Relaxed structures from a DFT study of Al(CH3)BrCl adsorbed on Al-terminated Al3Ta(110)

They can include metastable forms and reference structures, such as a clean host or a free molecule. Learned potentials proposed many of the starting structures, and made any amorphous part.

A slab (Al67BrCClH3Ta18), relaxed in rev-vdW-DF2 with the first 48 atoms held:
91
Lattice="10.8783 0 0 -2.7196 12.8247 0 0 0 25" pbc="T T F"
Al 1.36 2.138 6
Al 4.079 2.138 6
Al 6.799 2.138 6
Al 9.518 2.138 6
Al -1.36 6.412 6
Al 1.36 6.412 6
Al 4.079 6.412 6
Al 6.799 6.412 6
Al -1.36 10.687 6
Al 1.36 10.687 6
Al 4.079 10.687 6
Al 6.799 10.687 6
Al 0 0 7.36
Ta 2.72 0 7.36
Al 5.439 0 7.36
Ta 8.159 0 7.36
Ta 0 4.275 7.36
Al 2.72 4.275 7.36
Ta 5.439 4.275 7.36
Al 8.159 4.275 7.36
Al 0 8.55 7.36
Ta 2.72 8.55 7.36
Al 5.439 8.55 7.36
Ta 8.159 8.55 7.36
Al 1.36 2.138 8.72
Al 4.079 2.138 8.72
Al 6.799 2.138 8.72
Al 9.518 2.138 8.72
Al -1.36 6.412 8.72
Al 1.36 6.412 8.72
Al 4.079 6.412 8.72
Al 6.799 6.412 8.72
Al -1.36 10.687 8.72
Al 1.36 10.687 8.72
Al 4.079 10.687 8.72
Al 6.799 10.687 8.72
Ta 0 0 10.079
Al 2.72 0 10.079
Ta 5.439 0 10.079
Al 8.159 0 10.079
Al 0 4.275 10.079
Ta 2.72 4.275 10.079
Al 5.439 4.275 10.079
Ta 8.159 4.275 10.079
Ta 0 8.55 10.079
Al 2.72 8.55 10.079
Ta 5.439 8.55 10.079
Al 8.159 8.55 10.079
Al 1.357 2.134 11.41
Al 4.081 2.141 11.385
Al 6.799 2.141 11.433
Al 9.513 2.135 11.404
Al 1.357 6.415 11.411
Al 4.081 6.409 11.381
Al 6.799 6.409 11.435
Al 9.514 6.415 11.401
Al -1.358 10.684 11.412
Al 1.36 10.688 11.412
Al 4.08 10.692 11.419
Al 6.8 10.685 11.416
Ta 8.167 0.011 12.782
Ta -0.01 4.274 12.78
Ta 5.42 4.275 12.847
Ta 8.167 8.538 12.784
Ta 2.721 8.554 12.786
Ta 0.001 12.82 12.785
Al 5.449 0.009 13.017
Al 2.688 4.275 12.965
Al 8.15 4.276 13.012
Al 5.449 8.547 13.026
Al 0.007 8.56 12.996
Al -2.715 12.811 13
Al 1.345 2.133 14.049
Al 4.033 2.117 13.983
Al 9.54 2.123 14.026
Al -1.334 6.429 14.022
Al 1.346 6.415 14.049
Al 4.033 6.433 13.974
Al -1.366 10.675 14.05
Al 1.363 10.691 14.053
Al 4.088 10.698 14.06
Al 6.798 10.687 14.057
Al 6.828 2.104 14.156
Al 6.834 6.445 14.161
Al 5.32 4.316 15.644
Cl 6.744 6.049 16.478
Br 6.661 2.37 16.657
H 3.01 3.77 16.724
C 3.842 4.457 16.949
H 3.428 5.478 16.983
H 4.214 4.22 17.959

A slab (Al67BrCClH3Ta18), relaxed in rev-vdW-DF2 with the first 48 atoms held:
91
Lattice="10.8783 0 0 -2.7196 12.8247 0 0 0 25" pbc="T T F"
Al 1.36 2.138 6
Al 4.079 2.138 6
Al 6.799 2.138 6
Al 9.518 2.138 6
Al -1.36 6.412 6
Al 1.36 6.412 6
Al 4.079 6.412 6
Al 6.799 6.412 6
Al -1.36 10.687 6
Al 1.36 10.687 6
Al 4.079 10.687 6
Al 6.799 10.687 6
Al 0 0 7.36
Ta 2.72 0 7.36
Al 5.439 0 7.36
Ta 8.159 0 7.36
Ta 0 4.275 7.36
Al 2.72 4.275 7.36
Ta 5.439 4.275 7.36
Al 8.159 4.275 7.36
Al 0 8.55 7.36
Ta 2.72 8.55 7.36
Al 5.439 8.55 7.36
Ta 8.159 8.55 7.36
Al 1.36 2.138 8.72
Al 4.079 2.138 8.72
Al 6.799 2.138 8.72
Al 9.518 2.138 8.72
Al -1.36 6.412 8.72
Al 1.36 6.412 8.72
Al 4.079 6.412 8.72
Al 6.799 6.412 8.72
Al -1.36 10.687 8.72
Al 1.36 10.687 8.72
Al 4.079 10.687 8.72
Al 6.799 10.687 8.72
Ta 0 0 10.079
Al 2.72 0 10.079
Ta 5.439 0 10.079
Al 8.159 0 10.079
Al 0 4.275 10.079
Ta 2.72 4.275 10.079
Al 5.439 4.275 10.079
Ta 8.159 4.275 10.079
Ta 0 8.55 10.079
Al 2.72 8.55 10.079
Ta 5.439 8.55 10.079
Al 8.159 8.55 10.079
Al 1.364 2.135 11.401
Al 4.08 2.14 11.435
Al 6.797 2.141 11.381
Al 9.521 2.135 11.411
Al -1.357 6.416 11.41
Al 1.365 6.415 11.403
Al 4.079 6.409 11.433
Al 6.797 6.409 11.385
Al -1.361 10.69 11.412
Al 1.358 10.69 11.416
Al 4.079 10.683 11.419
Al 6.799 10.686 11.412
Ta 2.711 0.011 12.784
Ta 0.011 4.276 12.78
Ta 5.459 4.274 12.848
Ta 2.712 8.539 12.782
Ta 8.158 8.554 12.785
Ta 5.438 12.821 12.786
Al 5.43 0.003 13.026
Al 2.728 4.274 13.013
Al 8.191 4.275 12.966
Al 5.429 8.541 13.017
Al -0.005 8.564 12.999
Al 8.152 12.814 12.996
Al 1.335 2.121 14.022
Al 6.845 2.116 13.974
Al 9.532 2.135 14.049
Al -1.345 6.416 14.049
Al 1.338 6.427 14.026
Al 6.845 6.433 13.983
Al -1.354 10.7 14.051
Al 1.36 10.687 14.057
Al 4.071 10.676 14.06
Al 6.795 10.683 14.053
Al 4.044 2.104 14.161
Al 4.05 6.446 14.156
Al 5.558 4.234 15.645
Cl 4.137 2.498 16.479
H 7.85 4.81 16.745
Br 4.21 6.178 16.657
H 7.466 3.091 16.977
C 7.031 4.104 16.955
H 6.649 4.32 17.966

A slab (Al67BrCClH3Ta18), relaxed in rev-vdW-DF2 with the first 48 atoms held:
91
Lattice="10.8783 0 0 -2.7196 12.8247 0 0 0 25" pbc="T T F"
Al 1.36 2.138 6
Al 4.079 2.138 6
Al 6.799 2.138 6
Al 9.518 2.138 6
Al -1.36 6.412 6
Al 1.36 6.412 6
Al 4.079 6.412 6
Al 6.799 6.412 6
Al -1.36 10.687 6
Al 1.36 10.687 6
Al 4.079 10.687 6
Al 6.799 10.687 6
Al 0 0 7.36
Ta 2.72 0 7.36
Al 5.439 0 7.36
Ta 8.159 0 7.36
Ta 0 4.275 7.36
Al 2.72 4.275 7.36
Ta 5.439 4.275 7.36
Al 8.159 4.275 7.36
Al 0 8.55 7.36
Ta 2.72 8.55 7.36
Al 5.439 8.55 7.36
Ta 8.159 8.55 7.36
Al 1.36 2.138 8.72
Al 4.079 2.138 8.72
Al 6.799 2.138 8.72
Al 9.518 2.138 8.72
Al -1.36 6.412 8.72
Al 1.36 6.412 8.72
Al 4.079 6.412 8.72
Al 6.799 6.412 8.72
Al -1.36 10.687 8.72
Al 1.36 10.687 8.72
Al 4.079 10.687 8.72
Al 6.799 10.687 8.72
Ta 0 0 10.079
Al 2.72 0 10.079
Ta 5.439 0 10.079
Al 8.159 0 10.079
Al 0 4.275 10.079
Ta 2.72 4.275 10.079
Al 5.439 4.275 10.079
Ta 8.159 4.275 10.079
Ta 0 8.55 10.079
Al 2.72 8.55 10.079
Ta 5.439 8.55 10.079
Al 8.159 8.55 10.079
Al 1.359 2.135 11.396
Al 4.08 2.135 11.398
Al 6.799 2.139 11.417
Al 9.52 2.139 11.419
Al -1.359 6.414 11.415
Al 1.357 6.416 11.418
Al 4.081 6.41 11.413
Al 6.798 6.407 11.411
Al -1.358 10.693 11.425
Al 1.358 10.694 11.42
Al 4.078 10.683 11.392
Al 6.799 10.683 11.391
Ta -0.002 4.28 12.791
Ta 5.441 4.277 12.788
Ta 2.725 8.566 12.776
Ta 8.15 8.56 12.78
Ta 5.44 12.821 12.778
Ta 0 12.818 12.858
Al 2.719 4.294 13.021
Al 8.159 4.276 13.013
Al 5.436 8.528 12.981
Al 0 8.581 13.043
Al 2.731 12.804 12.978
Al 8.148 12.802 12.983
Al 1.333 2.163 14.007
Al 4.108 2.162 14.01
Al 6.801 6.422 14.05
Al 4.106 10.671 14.014
Al 6.765 10.666 14.009
Al 6.807 2.132 14.059
Al 9.508 2.133 14.059
Al -1.361 6.426 14.053
Al 1.362 6.43 14.057
Al 4.073 6.425 14.054
Al -1.418 10.658 14.136
Al 1.412 10.665 14.126
Al -0.024 12.745 15.668
Cl -1.652 11.179 16.43
Br 1.803 11.194 16.588
H 1.731 1.916 17.034
C 2.626 1.273 17.107
H 3.506 1.939 17.091
H 2.6 0.778 18.091

A slab (Al67BrCClH3Ta18), relaxed in rev-vdW-DF2 with the first 48 atoms held:
91
Lattice="10.8783 0 0 -2.7196 12.8247 0 0 0 25" pbc="T T F"
Al 1.36 2.138 6
Al 4.079 2.138 6
Al 6.799 2.138 6
Al 9.518 2.138 6
Al -1.36 6.412 6
Al 1.36 6.412 6
Al 4.079 6.412 6
Al 6.799 6.412 6
Al -1.36 10.687 6
Al 1.36 10.687 6
Al 4.079 10.687 6
Al 6.799 10.687 6
Al 0 0 7.36
Ta 2.72 0 7.36
Al 5.439 0 7.36
Ta 8.159 0 7.36
Ta 0 4.275 7.36
Al 2.72 4.275 7.36
Ta 5.439 4.275 7.36
Al 8.159 4.275 7.36
Al 0 8.55 7.36
Ta 2.72 8.55 7.36
Al 5.439 8.55 7.36
Ta 8.159 8.55 7.36
Al 1.36 2.138 8.72
Al 4.079 2.138 8.72
Al 6.799 2.138 8.72
Al 9.518 2.138 8.72
Al -1.36 6.412 8.72
Al 1.36 6.412 8.72
Al 4.079 6.412 8.72
Al 6.799 6.412 8.72
Al -1.36 10.687 8.72
Al 1.36 10.687 8.72
Al 4.079 10.687 8.72
Al 6.799 10.687 8.72
Ta 0 0 10.079
Al 2.72 0 10.079
Ta 5.439 0 10.079
Al 8.159 0 10.079
Al 0 4.275 10.079
Ta 2.72 4.275 10.079
Al 5.439 4.275 10.079
Ta 8.159 4.275 10.079
Ta 0 8.55 10.079
Al 2.72 8.55 10.079
Ta 5.439 8.55 10.079
Al 8.159 8.55 10.079
Al 1.361 2.133 11.415
Al 4.079 2.135 11.415
Al 6.798 2.139 11.413
Al 9.52 2.136 11.418
Al 1.355 6.413 11.419
Al 4.08 6.406 11.413
Al 6.797 6.41 11.424
Al 9.517 6.414 11.383
Al -1.36 10.687 11.434
Al 1.359 10.692 11.399
Al 4.079 10.688 11.407
Al 6.8 10.681 11.384
Ta 8.159 0.001 12.788
Ta -0.001 4.277 12.787
Ta 5.433 4.274 12.782
Ta 8.144 8.54 12.829
Ta 2.72 8.55 12.779
Ta 0.005 12.811 12.795
Al 5.443 0.013 12.999
Al 2.714 4.269 13.003
Al 8.159 4.279 12.996
Al 5.423 8.524 12.996
Al 0.007 8.58 12.974
Al -2.707 12.82 13.045
Al -1.313 6.417 13.995
Al 4.063 6.394 14.049
Al 1.386 10.697 14.025
Al 4.067 10.688 14.033
Al 6.761 10.72 13.983
Al 1.362 2.132 14.058
Al 4.078 2.134 14.051
Al 6.796 2.144 14.057
Al 9.521 2.14 14.058
Al 6.773 6.342 14.129
Al 1.372 6.418 14.059
Al -1.327 10.673 14.158
Al 7.782 8.654 15.59
Cl 7.553 6.444 16.455
H 5.382 9.116 16.53
Br -1.114 9.79 16.632
C 6.394 9.496 16.748
H 6.355 10.598 16.753
H 6.653 9.194 17.779

A slab (Al67BrCClH3Ta18), relaxed in rev-vdW-DF2 with the first 48 atoms held:
91
Lattice="10.8783 0 0 -2.7196 12.8247 0 0 0 25" pbc="T T F"
Al 1.36 2.138 6
Al 4.079 2.138 6
Al 6.799 2.138 6
Al 9.518 2.138 6
Al -1.36 6.412 6
Al 1.36 6.412 6
Al 4.079 6.412 6
Al 6.799 6.412 6
Al -1.36 10.687 6
Al 1.36 10.687 6
Al 4.079 10.687 6
Al 6.799 10.687 6
Al 0 0 7.36
Ta 2.72 0 7.36
Al 5.439 0 7.36
Ta 8.159 0 7.36
Ta 0 4.275 7.36
Al 2.72 4.275 7.36
Ta 5.439 4.275 7.36
Al 8.159 4.275 7.36
Al 0 8.55 7.36
Ta 2.72 8.55 7.36
Al 5.439 8.55 7.36
Ta 8.159 8.55 7.36
Al 1.36 2.138 8.72
Al 4.079 2.138 8.72
Al 6.799 2.138 8.72
Al 9.518 2.138 8.72
Al -1.36 6.412 8.72
Al 1.36 6.412 8.72
Al 4.079 6.412 8.72
Al 6.799 6.412 8.72
Al -1.36 10.687 8.72
Al 1.36 10.687 8.72
Al 4.079 10.687 8.72
Al 6.799 10.687 8.72
Ta 0 0 10.079
Al 2.72 0 10.079
Ta 5.439 0 10.079
Al 8.159 0 10.079
Al 0 4.275 10.079
Ta 2.72 4.275 10.079
Al 5.439 4.275 10.079
Ta 8.159 4.275 10.079
Ta 0 8.55 10.079
Al 2.72 8.55 10.079
Ta 5.439 8.55 10.079
Al 8.159 8.55 10.079
Al 1.361 2.135 11.416
Al 4.081 2.135 11.411
Al 6.799 2.138 11.412
Al 9.519 2.142 11.419
Al -1.36 6.416 11.434
Al 1.354 6.41 11.402
Al 4.076 6.409 11.409
Al 6.801 6.416 11.382
Al -1.36 10.685 11.434
Al 1.356 10.69 11.402
Al 4.077 10.69 11.412
Al 6.8 10.684 11.384
Ta 8.16 0.004 12.786
Ta 0.007 4.287 12.787
Ta 5.441 4.271 12.784
Ta 2.709 8.549 12.78
Ta 8.139 8.55 12.848
Ta 0.009 12.815 12.78
Al 5.446 0.01 12.997
Al 2.725 4.26 12.999
Al 8.169 4.282 13.022
Al -0.009 8.551 13.012
Al 5.407 8.55 12.966
Al -2.711 12.821 13.021
Al 4.073 2.125 14.05
Al 1.387 6.397 14.022
Al 4.066 6.41 14.047
Al 6.75 6.391 13.974
Al 1.38 10.704 14.025
Al 6.755 10.707 13.983
Al 1.36 2.136 14.057
Al 6.802 2.141 14.053
Al 9.528 2.147 14.061
Al 4.065 10.691 14.05
Al -1.326 6.381 14.159
Al -1.329 10.723 14.157
Al 8.043 8.512 15.645
Cl -1.42 6.77 16.478
Br -1.484 10.449 16.658
H 5.766 9.115 16.759
H 6.114 7.384 16.962
C 6.57 8.388 16.956
H 6.959 8.579 17.969
